Relaxed structures: Fm-3m Ir2P(100) on I41/amd Mo2N(001)

5 cells of Ir2P(100) on 4 of Mo2N(001), with [031] along [100]; the film is strained by −2.7% and −2.7% in the plane and +0.9% along its normal. The learned potential PET-MAD placed the film on the substrate, for up to three pairs of terminations. DFT then relaxed up to 6 Å on each side of the interface, with the rest of the substrate held and the rest of the film rigid, and the same atoms of each slab alone.

The interface (50 Ir, 48 Mo, 24 N and 25 P atoms), relaxed in r2SCAN+rVV10:
147
Lattice="8.5105 0 0 0 8.5105 0 0 0 38.4" pbc="T T F"
N 4.229 2.052 6.781
N 8.484 2.052 6.781
N 4.229 6.308 6.781
N 8.484 6.308 6.781
Mo 2.103 2.256 7.076
Mo 6.358 2.256 7.076
Mo 4.241 4.224 7.123
Mo 8.496 4.224 7.123
Mo 2.103 6.511 7.076
Mo 6.358 6.511 7.076
Mo 4.241 8.479 7.123
Mo 8.496 8.479 7.123
Mo 2.104 0.007 8.832
Mo 6.359 0.007 8.832
Mo 2.104 4.263 8.832
Mo 6.359 4.263 8.832
Mo 4.226 2.08 8.95
Mo 8.481 2.08 8.95
Mo 4.226 6.335 8.95
Mo 8.481 6.335 8.95
N 2.089 2.107 9.072
N 6.344 2.107 9.072
N 2.089 6.362 9.072
N 6.344 6.362 9.072
Mo 4.221 0.022 10.877
Mo 8.477 0.022 10.877
Mo 4.221 4.277 10.877
Mo 8.477 4.277 10.877
N 2.077 0.001 10.958
N 6.332 0.001 10.958
N 2.077 4.256 10.958
N 6.332 4.256 10.958
Mo 2.145 2.131 11.142
Mo 6.4 2.131 11.142
Mo 2.145 6.386 11.142
Mo 6.4 6.386 11.142
Mo 0.007 2.123 12.803
Mo 0.014 6.385 12.823
Mo 4.253 6.379 12.777
Mo 4.272 2.132 12.891
Mo 6.39 4.231 13.049
N 0.009 4.255 12.964
Mo 2.141 4.251 13.044
N 4.262 4.261 12.965
N 0.016 8.507 12.967
Mo 2.14 8.506 13.047
N 4.269 8.507 12.972
Mo 6.39 0.012 13.05
Mo 2.132 2.149 14.729
Mo 6.38 6.401 14.722
Mo 6.397 2.123 14.839
N 4.261 6.365 14.81
N 0.017 2.114 14.861
N 0.013 6.384 14.929
Mo 2.133 6.374 14.873
N 4.269 2.116 15.045
Mo 0.015 0.001 15.11
Mo 4.295 4.248 15.113
Mo 8.494 4.249 15.087
Mo 4.218 8.503 15.107
N 2.115 2.131 16.726
N 6.376 6.376 16.727
Mo 6.414 4.291 16.828
Mo 6.461 8.43 16.841
Mo 2.083 0.036 16.909
Mo 2.194 4.187 16.879
Mo 4.269 6.468 16.922
N 6.376 2.119 16.975
Mo 8.5 2.268 16.975
Mo 8.49 6.274 17.044
N 2.148 6.371 17.003
Mo 4.231 1.973 17.183
Ir 5.244 0.037 19.085
Ir 6.085 2.592 19.075
Ir 0.842 4.162 19.051
Ir 1.813 6.727 19.067
Ir 7.825 7.703 19.125
Ir 2.78 0.81 19.248
Ir 3.487 3.447 19.192
Ir 0.198 1.534 19.325
Ir 6.936 5.162 19.263
Ir 4.372 5.95 19.314
P 6.843 0.851 20.58
P 1.848 2.578 20.578
P 5.25 4.213 20.596
P 0.155 5.969 20.558
P 3.531 7.645 20.618
Ir 1.824 6.815 21.948
Ir 2.645 0.872 22.017
Ir 0.1 1.732 22.046
Ir 6.063 2.545 21.966
Ir 3.522 3.419 22.012
Ir 0.968 4.268 21.965
Ir 6.929 5.108 22.026
Ir 7.777 7.675 21.973
Ir 5.202 8.506 22
Ir 4.378 5.95 22.065
P 0.956 0.005 23.397
P 4.357 1.707 23.405
P 7.768 3.418 23.407
P 2.651 5.116 23.405
P 6.084 6.819 23.407
Ir 5.215 0.008 24.801
Ir 2.662 0.859 24.801
Ir 0.108 1.71 24.801
Ir 6.066 2.561 24.801
Ir 3.513 3.412 24.801
Ir 0.96 4.263 24.801
Ir 6.917 5.114 24.801
Ir 4.364 5.965 24.801
Ir 1.81 6.816 24.801
Ir 7.768 7.667 24.801
P 6.917 0.859 26.197
P 1.81 2.561 26.197
P 5.215 4.263 26.197
P 0.108 5.965 26.197
P 3.513 7.667 26.197
Ir 5.215 0.007 27.573
Ir 2.662 0.858 27.573
Ir 0.109 1.709 27.573
Ir 6.067 2.56 27.573
Ir 3.513 3.411 27.573
Ir 0.96 4.262 27.573
Ir 6.917 5.114 27.573
Ir 4.364 5.964 27.573
Ir 1.811 6.816 27.573
Ir 7.769 7.667 27.573
P 0.961 0.007 28.99
P 4.365 1.71 28.99
P 7.769 3.412 28.99
P 2.663 5.114 28.99
P 6.067 6.816 28.99
Ir 5.216 0.005 30.371
Ir 2.663 0.856 30.371
Ir 0.11 1.707 30.371
Ir 6.067 2.558 30.371
Ir 3.514 3.409 30.371
Ir 0.961 4.26 30.371
Ir 6.919 5.111 30.371
Ir 4.365 5.963 30.371
Ir 1.812 6.813 30.371
Ir 7.769 7.665 30.371
P 6.917 0.855 31.688
P 1.81 2.557 31.688
P 5.215 4.26 31.688
P 0.108 5.962 31.688
P 3.513 7.664 31.688

The strained slab of Fm-3m Ir2P(100) alone (50 Ir and 25 P atoms), relaxed in r2SCAN+rVV10:
75
Lattice="8.5105 0 0 0 8.5105 0 0 0 25.6" pbc="T T F"
Ir 5.175 0.033 6.571
Ir 2.623 0.884 6.57
Ir 0.069 1.735 6.571
Ir 6.026 2.586 6.57
Ir 3.473 3.438 6.571
Ir 0.92 4.288 6.57
Ir 6.878 5.139 6.571
Ir 4.325 5.991 6.57
Ir 1.771 6.842 6.571
Ir 7.728 7.692 6.57
P 6.877 0.884 7.895
P 1.771 2.586 7.895
P 5.175 4.288 7.895
P 0.069 5.99 7.896
P 3.473 7.692 7.895
Ir 5.175 0.033 9.322
Ir 2.622 0.884 9.322
Ir 0.069 1.735 9.322
Ir 6.026 2.586 9.322
Ir 3.473 3.437 9.322
Ir 0.92 4.288 9.322
Ir 6.877 5.139 9.322
Ir 4.324 5.99 9.322
Ir 1.771 6.841 9.322
Ir 7.728 7.692 9.322
P 0.919 0.033 10.71
P 4.324 1.735 10.71
P 7.728 3.437 10.71
P 2.622 5.139 10.71
P 6.026 6.841 10.71
Ir 5.175 0.033 12.098
Ir 2.622 0.884 12.098
Ir 0.068 1.735 12.098
Ir 6.026 2.586 12.098
Ir 3.473 3.437 12.098
Ir 0.919 4.288 12.098
Ir 6.877 5.139 12.098
Ir 4.324 5.99 12.098
Ir 1.77 6.841 12.098
Ir 7.728 7.692 12.098
P 6.877 0.884 13.494
P 1.77 2.586 13.494
P 5.175 4.288 13.494
P 0.068 5.99 13.494
P 3.473 7.692 13.494
Ir 5.175 0.032 14.869
Ir 2.622 0.883 14.87
Ir 0.069 1.734 14.869
Ir 6.027 2.585 14.87
Ir 3.473 3.436 14.869
Ir 0.92 4.287 14.87
Ir 6.877 5.138 14.869
Ir 4.324 5.989 14.87
Ir 1.771 6.84 14.869
Ir 7.729 7.691 14.87
P 0.921 0.032 16.286
P 4.325 1.734 16.286
P 7.729 3.436 16.286
P 2.623 5.138 16.286
P 6.027 6.841 16.286
Ir 5.176 0.03 17.668
Ir 2.623 0.881 17.667
Ir 0.07 1.732 17.668
Ir 6.027 2.583 17.667
Ir 3.474 3.434 17.668
Ir 0.921 4.285 17.667
Ir 6.878 5.136 17.668
Ir 4.325 5.987 17.667
Ir 1.772 6.838 17.668
Ir 7.729 7.689 17.667
P 6.877 0.88 18.984
P 1.77 2.582 18.984
P 5.175 4.284 18.984
P 0.068 5.986 18.984
P 3.473 7.688 18.984
